Relaxed crystal structures

NiAl2O4 (R3m), relaxed in r2SCAN+U:
{"group": "R3m", "cell": {"a": 5.674, "c": 14.153}, "sites": [["Ni", "3a", 0, 0, 0], ["Ni", "3a", 0, 0, 0.3726], ["Al", "3a", 0, 0, 0.6184], ["Al", "9b", 0.8362, 0.1638, 0.1637], ["O", "3a", 0, 0, 0.2342], ["O", "3a", 0, 0, 0.7523], ["O", "9b", 0.1541, 0.8459, 0.0929], ["O", "9b", 0.8393, 0.1607, 0.9061]]}

LiNi2AlO4 (Cmmm), relaxed in r2SCAN+U:
{"group": "Cmmm", "cell": {"a": 5.876, "b": 8.242, "c": 2.872}, "sites": [["Li", "2a", 0, 0, 0], ["Ni", "4f", 0.25, 0.25, 0.5], ["Al", "2b", 0.5, 0, 0], ["O", "4h", 0.2777, 0, 0.5], ["O", "4i", 0, 0.2682, 0]]}

LiNi2AlO4 (I4/mmm), relaxed in r2SCAN+U:
{"group": "I4/mmm", "cell": {"a": 4.054, "c": 8.337}, "sites": [["Li", "2a", 0, 0, 0], ["Al", "2b", 0, 0, 0.5], ["Ni", "4d", 0, 0.5, 0.25], ["O", "4c", 0, 0.5, 0], ["O", "4e", 0, 0, 0.2767]]}

Li6Ni5Al8O20 (Cm), relaxed in r2SCAN+U:
{"group": "Cm", "cell": {"a": 10.017, "b": 5.707, "c": 12.14, "beta": 107.49}, "sites": [["Ni", "2a", 0, 0, 0], ["Ni", "2a", 0.3977, 0, 0.1925], ["Ni", "2a", 0.8, 0, 0.3995], ["Ni", "2a", 0.1972, 0, 0.5956], ["Ni", "2a", 0.5993, 0, 0.7974], ["Al", "2a", 0.5022, 0, -0.0022], ["Li", "2a", 0.3013, 0, 0.4056], ["Al", "2a", 0.6963, 0, 0.5945], ["Li", "2a", 0.1023, 0, 0.8051], ["Li", "4b", 0.7613, 0.2342, 0.0049], ["Al", "4b", 0.158, 0.2492, 0.1965], ["Al", "4b", 0.5382, 0.2564, 0.3915], ["Li", "4b", 0.9492, 0.2492, 0.6014], ["Al", "4b", 0.3489, 0.2497, 0.7972], ["O", "2a", 0.1949, 0, 0.1125], ["O", "2a", 0.6875, 0, 0.1051], ["O", "4b", 0.9696, 0.2693, 0.097], ["O", "2a", 0.5985, 0, 0.2966], ["O", "2a", 0.1017, 0, 0.3005], ["O", "4b", 0.3461, 0.2427, 0.3003], ["O", "2a", 0.0031, 0, 0.4812], ["O", "2a", 0.5103, 0, 0.486], ["O", "4b", 0.7298, 0.2353, 0.4949], ["O", "2a", 0.3923, 0, 0.7067], ["O", "2a", 0.8852, 0, 0.7003], ["O", "4b", 0.1611, 0.2646, 0.6949], ["O", "2a", 0.8058, 0, 0.8862], ["O", "2a", 0.3126, 0, 0.8915], ["O", "4b", 0.5364, 0.237, 0.8974]]}

Li3Ni4Al3O10 (Pm), relaxed in r2SCAN+U:
{"group": "Pm", "cell": {"a": 5.005, "b": 2.854, "c": 24.188, "beta": 89.21}, "sites": [["Ni", "1a", 0, 0, 0], ["Ni", "1a", 0.334, 0, 0.0986], ["Ni", "1a", 0.6643, 0, 0.198], ["Ni", "1a", -0.0039, 0, 0.2977], ["Ni", "1a", 0.3264, 0, 0.397], ["Ni", "1a", 0.6582, 0, 0.4967], ["Ni", "1a", -0.0112, 0, 0.596], ["Ni", "1a", 0.3221, 0, 0.6966], ["Al", "1b", 0.5051, 0.5, -0.0016], ["Li", "1b", 0.8344, 0.5, 0.0956], ["Al", "1b", 0.1638, 0.5, 0.198], ["Li", "1b", 0.4967, 0.5, 0.2942], ["Al", "1b", 0.8257, 0.5, 0.397], ["Li", "1b", 0.1587, 0.5, 0.4931], ["Al", "1b", 0.4873, 0.5, 0.596], ["Li", "1b", 0.8239, 0.5, 0.6897], ["Al", "1a", 0.3195, 0, 0.8018], ["Al", "1b", 0.8261, 0.5, 0.7973], ["Li", "1a", -0.0079, 0, 0.907], ["Li", "1b", 0.5072, 0.5, 0.9023], ["O", "1b", 0.1919, 0.5, 0.047], ["O", "1a", 0.6486, 0, 0.0444], ["O", "1b", 0.4759, 0.5, 0.1533], ["O", "1a", 0.0173, 0, 0.1556], ["O", "1b", 0.8528, 0.5, 0.246], ["O", "1a", 0.3128, 0, 0.2438], ["O", "1b", 0.1377, 0.5, 0.3523], ["O", "1a", 0.6796, 0, 0.3547], ["O", "1b", 0.5148, 0.5, 0.445], ["O", "1a", 0.975, 0, 0.4428], ["O", "1b", 0.7998, 0.5, 0.5513], ["O", "1a", 0.341, 0, 0.5536], ["O", "1b", 0.178, 0.5, 0.6444], ["O", "1a", 0.6364, 0, 0.6415], ["O", "1b", 0.486, 0.5, 0.7523], ["O", "1a", -0.0058, 0, 0.7533], ["O", "1b", 0.1526, 0.5, 0.8373], ["O", "1a", 0.6534, 0, 0.8346], ["O", "1b", 0.8157, 0.5, 0.9525], ["O", "1a", 0.351, 0, 0.9547]]}

Li5Ni8Al5O18 (Cm), relaxed in r2SCAN+U:
{"group": "Cm", "cell": {"a": 43.318, "b": 2.843, "c": 5.055, "beta": 90.22}, "sites": [["Ni", "2a", 0, 0, 0], ["Ni", "2a", 0.0549, 0, 0.3429], ["Ni", "2a", 0.1104, 0, 0.6839], ["Ni", "2a", 0.1658, 0, 0.0228], ["Ni", "2a", 0.2212, 0, 0.3616], ["Ni", "2a", 0.2766, 0, 0.7006], ["Ni", "2a", 0.332, 0, 0.0418], ["Ni", "2a", 0.3897, 0, 0.3902], ["Al", "2a", 0.4988, 0, 0.4936], ["Li", "2a", 0.5551, 0, 0.8447], ["Al", "2a", 0.6104, 0, 0.184], ["Li", "2a", 0.6659, 0, 0.5229], ["Al", "2a", 0.7212, 0, 0.8616], ["Li", "2a", 0.7766, 0, 0.1991], ["Al", "2a", 0.832, 0, 0.5367], ["Li", "2a", 0.882, 0, 0.8776], ["Li", "2a", 0.4434, 0, 0.3804], ["Al", "2a", 0.9385, 0, 0.8715], ["O", "2a", 0.5261, 0, 0.1888], ["O", "2a", 0.0231, 0, 0.6527], ["O", "2a", 0.5845, 0, 0.4912], ["O", "2a", 0.0858, 0, 0.0327], ["O", "2a", 0.6361, 0, 0.877], ["O", "2a", 0.1349, 0, 0.3349], ["O", "2a", 0.6954, 0, 0.1686], ["O", "2a", 0.1965, 0, 0.7107], ["O", "2a", 0.7469, 0, 0.5547], ["O", "2a", 0.2457, 0, 0.0124], ["O", "2a", 0.8062, 0, 0.8466], ["O", "2a", 0.3073, 0, 0.3872], ["O", "2a", 0.8585, 0, 0.2342], ["O", "2a", 0.356, 0, 0.6914], ["O", "2a", 0.9161, 0, 0.5731], ["O", "2a", 0.4199, 0, 0.0497], ["O", "2a", 0.9765, 0, 0.3354], ["O", "2a", 0.4699, 0, 0.7966]]}

Li2Ni3Al2O8 (P1), relaxed in r2SCAN+U:
{"group": "P1", "cell": {"a": 5.788, "b": 5.655, "c": 8.162, "alpha": 90.27, "beta": 88.08, "gamma": 90.36}, "sites": [["Ni", "1a", 0, 0, 0], ["Ni", "1a", 0.4954, 0.4871, 0.0054], ["Ni", "1a", 0.005, -0.0032, 0.4962], ["Ni", "1a", 0.5027, 0.4943, 0.4966], ["Ni", "1a", -0.0005, 0.496, -0.0043], ["Ni", "1a", 0.7477, 0.2454, 0.2465], ["Al", "1a", 0.5042, -0.0013, 0.5002], ["Al", "1a", 0.748, 0.7478, 0.2455], ["Al", "1a", 0.2568, 0.2442, 0.7512], ["Al", "1a", 0.2579, 0.7481, 0.7524], ["Li", "1a", 0.0188, 0.4849, 0.478], ["Li", "1a", 0.7442, 0.7507, 0.7592], ["Li", "1a", 0.2682, 0.7992, 0.2236], ["Li", "1a", 0.7443, 0.242, 0.7539], ["O", "1a", 0.2309, 0.7294, 0.9861], ["O", "1a", 0.7713, 0.2669, -0.0032], ["O", "1a", 0.2664, 0.757, 0.513], ["O", "1a", 0.7404, 0.2325, 0.5002], ["O", "1a", 0.2249, 0.2639, 0.9786], ["O", "1a", 0.7717, 0.7295, 0.0104], ["O", "1a", 0.2657, 0.2354, 0.5204], ["O", "1a", 0.743, 0.7542, 0.4863], ["O", "1a", 0.9732, -0.0142, 0.2474], ["O", "1a", 0.5297, 0.5054, 0.251], ["O", "1a", 0.0298, -0.0063, 0.7494], ["O", "1a", 0.4747, 0.4979, 0.7489], ["O", "1a", 0.5336, -0.0082, 0.2711], ["O", "1a", 0.9665, 0.4962, 0.2289], ["O", "1a", 0.4778, -0.0058, 0.7331], ["O", "1a", 0.027, 0.4992, 0.7636]]}

Li2Ni3Al2O8 (P1), relaxed in r2SCAN+U:
{"group": "P1", "cell": {"a": 5.825, "b": 5.817, "c": 9.883, "alpha": 107.8, "beta": 88.57, "gamma": 121.56}, "sites": [["Ni", "1a", 0, 0, 0], ["Ni", "1a", 0.7522, 0.4975, 0.2462], ["Ni", "1a", 0.4965, 0.0016, 0.4971], ["Ni", "1a", 0.2442, 0.503, 0.753], ["Ni", "1a", 0.4971, 0.5002, -0.0018], ["Ni", "1a", 0.7504, -0.0005, 0.2511], ["Al", "1a", 0.2454, 0.501, 0.2496], ["Al", "1a", 0.0002, 0.502, 0.501], ["Al", "1a", 0.2464, 0.001, 0.7469], ["Al", "1a", 0.7517, 0.5027, 0.7518], ["Li", "1a", 0.4666, -0.0149, 0.0067], ["Li", "1a", 0.4991, 0.4978, 0.5048], ["Li", "1a", 0.0173, -0.0015, 0.4854], ["Li", "1a", 0.7511, 0.0118, 0.7482], ["O", "1a", 0.3762, 0.2865, 0.1199], ["O", "1a", 0.8844, 0.2384, 0.142], ["O", "1a", 0.8314, 0.7495, 0.1237], ["O", "1a", 0.4053, 0.739, 0.1306], ["O", "1a", 0.1229, 0.7156, 0.3754], ["O", "1a", 0.6092, 0.7478, 0.3596], ["O", "1a", 0.6616, 0.2506, 0.3749], ["O", "1a", 0.103, 0.2629, 0.3701], ["O", "1a", 0.87, 0.2796, 0.6265], ["O", "1a", 0.3867, 0.2529, 0.6358], ["O", "1a", 0.3467, 0.7522, 0.624], ["O", "1a", 0.8875, 0.739, 0.6287], ["O", "1a", 0.6233, 0.7227, 0.8755], ["O", "1a", 0.1099, 0.7595, 0.8577], ["O", "1a", 0.1558, 0.2494, 0.8739], ["O", "1a", 0.5958, 0.2619, 0.8659]]}

Li3Ni4Al3O10 (P2/m), relaxed in r2SCAN+U:
{"group": "P2/m", "cell": {"a": 5.008, "b": 14.299, "c": 5.06, "beta": 109.47}, "sites": [["Li", "1a", 0, 0, 0], ["Li", "2i", 0, 0.2015, 0], ["Li", "2i", 0, 0.4023, 0], ["Li", "1e", 0.5, 0.5, 0], ["Ni", "2j", 0.5, 0.1011, 0], ["Ni", "2j", 0.5, 0.3053, 0], ["Ni", "2k", 0, 0.1009, 0.5], ["Ni", "2k", 0, 0.3016, 0.5], ["Al", "1g", 0.5, 0, 0.5], ["Al", "2l", 0.5, 0.2014, 0.5], ["Al", "2l", 0.5, 0.4022, 0.5], ["Al", "1f", 0, 0.5, 0.5], ["O", "2m", 0.2685, 0, 0.7318], ["O", "4o", 0.2689, 0.202, 0.733], ["O", "4o", 0.2546, 0.4058, 0.722], ["O", "4o", 0.2757, 0.1008, 0.2767], ["O", "4o", 0.2788, 0.3019, 0.2751], ["O", "2n", 0.255, 0.5, 0.2891]]}

Li3Ni4Al3O10 (P2/m), relaxed in r2SCAN+U:
{"group": "P2/m", "cell": {"a": 5.868, "b": 2.86, "c": 20.643, "beta": 98.5}, "sites": [["Li", "1a", 0, 0, 0], ["Al", "1d", 0.5, 0, 0], ["Li", "2n", 0.28, 0.5, 0.0961], ["Al", "2n", 0.8006, 0.5, 0.0959], ["Ni", "2m", 0.5905, 0, 0.1961], ["Ni", "2m", 0.0911, 0, 0.1971], ["Li", "2n", 0.8939, 0.5, 0.2976], ["Al", "2n", 0.3949, 0.5, 0.2977], ["Ni", "2m", 0.1974, 0, 0.3989], ["Ni", "2m", 0.6974, 0, 0.3988], ["Li", "1h", 0.5, 0.5, 0.5], ["Al", "1f", 0, 0.5, 0.5], ["O", "2n", 0.2788, 0.5, 0.9966], ["O", "2m", 0.5685, 0, 0.0935], ["O", "2m", 0.0146, 0, 0.0969], ["O", "2n", 0.8354, 0.5, 0.1894], ["O", "2n", 0.346, 0.5, 0.2041], ["O", "2m", 0.1721, 0, 0.2978], ["O", "2m", 0.6175, 0, 0.2976], ["O", "2n", 0.4437, 0.5, 0.3914], ["O", "2n", 0.9512, 0.5, 0.4063], ["O", "2m", 0.7773, 0, 0.5]]}

Li5Ni8Al5O18 (C2/m), relaxed in r2SCAN+U:
{"group": "C2/m", "cell": {"a": 36.947, "b": 2.866, "c": 5.878, "beta": 85.6}, "sites": [["Li", "2a", 0, 0, 0], ["Al", "2c", 0, 0, 0.5], ["Ni", "4i", 0.556, 0, 0.223], ["Ni", "4i", 0.556, 0, 0.7229], ["Li", "4i", 0.112, 0, 0.4469], ["Al", "4i", 0.1119, 0, 0.9458], ["Ni", "4i", 0.6682, 0, 0.6699], ["Ni", "4i", 0.6676, 0, 0.1707], ["Li", "4i", 0.2229, 0, 0.9052], ["Al", "4i", 0.2237, 0, 0.381], ["O", "4i", 0.5, 0, 0.2777], ["O", "4i", 0.06, 0, 0.9708], ["O", "4i", 0.0519, 0, 0.475], ["O", "4i", 0.612, 0, 0.7236], ["O", "4i", 0.6119, 0, 0.1682], ["O", "4i", 0.1718, 0, 0.4198], ["O", "4i", 0.1638, 0, 0.9211], ["O", "4i", 0.7231, 0, 0.169], ["O", "4i", 0.7248, 0, 0.6095]]}

Li5Ni8Al5O18 (Pm), relaxed in r2SCAN+U:
{"group": "Pm", "cell": {"a": 5.081, "b": 2.886, "c": 21.779, "beta": 84.82}, "sites": [["Ni", "1a", 0, 0, 0], ["Ni", "1a", 0.2955, 0, 0.1098], ["Ni", "1a", 0.59, 0, 0.2196], ["Ni", "1a", 0.8843, 0, 0.3299], ["Ni", "1a", 0.1773, 0, 0.4397], ["Ni", "1a", 0.4715, 0, 0.55], ["Ni", "1a", 0.764, 0, 0.6601], ["Ni", "1a", 0.0614, 0, 0.7703], ["Al", "1b", 0.4919, 0.5, 0.9985], ["Li", "1b", 0.7958, 0.5, 0.1064], ["Al", "1b", 0.0891, 0.5, 0.2197], ["Li", "1b", 0.3866, 0.5, 0.3266], ["Al", "1b", 0.6765, 0.5, 0.4398], ["Li", "1b", 0.9731, 0.5, 0.5467], ["Al", "1b", 0.2623, 0.5, 0.6597], ["Li", "1b", 0.538, 0.5, 0.7675], ["Al", "1b", 0.8513, 0.5, 0.871], ["Li", "1a", 0.3471, 0, 0.8732], ["O", "1b", 0.1679, 0.5, 0.053], ["O", "1a", 0.6312, 0, 0.0492], ["O", "1b", 0.4161, 0.5, 0.1701], ["O", "1a", 0.9594, 0, 0.1725], ["O", "1b", 0.7623, 0.5, 0.2721], ["O", "1a", 0.2207, 0, 0.2703], ["O", "1b", 0.0032, 0.5, 0.3904], ["O", "1a", 0.5469, 0, 0.3925], ["O", "1b", 0.3497, 0.5, 0.4922], ["O", "1a", 0.8078, 0, 0.4904], ["O", "1b", 0.5896, 0.5, 0.6106], ["O", "1a", 0.1335, 0, 0.6125], ["O", "1b", 0.9368, 0.5, 0.7123], ["O", "1a", 0.395, 0, 0.7105], ["O", "1b", 0.1743, 0.5, 0.8307], ["O", "1a", 0.7157, 0, 0.8353], ["O", "1b", 0.8269, 0.5, 0.9495], ["O", "1a", 0.3634, 0, 0.9549]]}
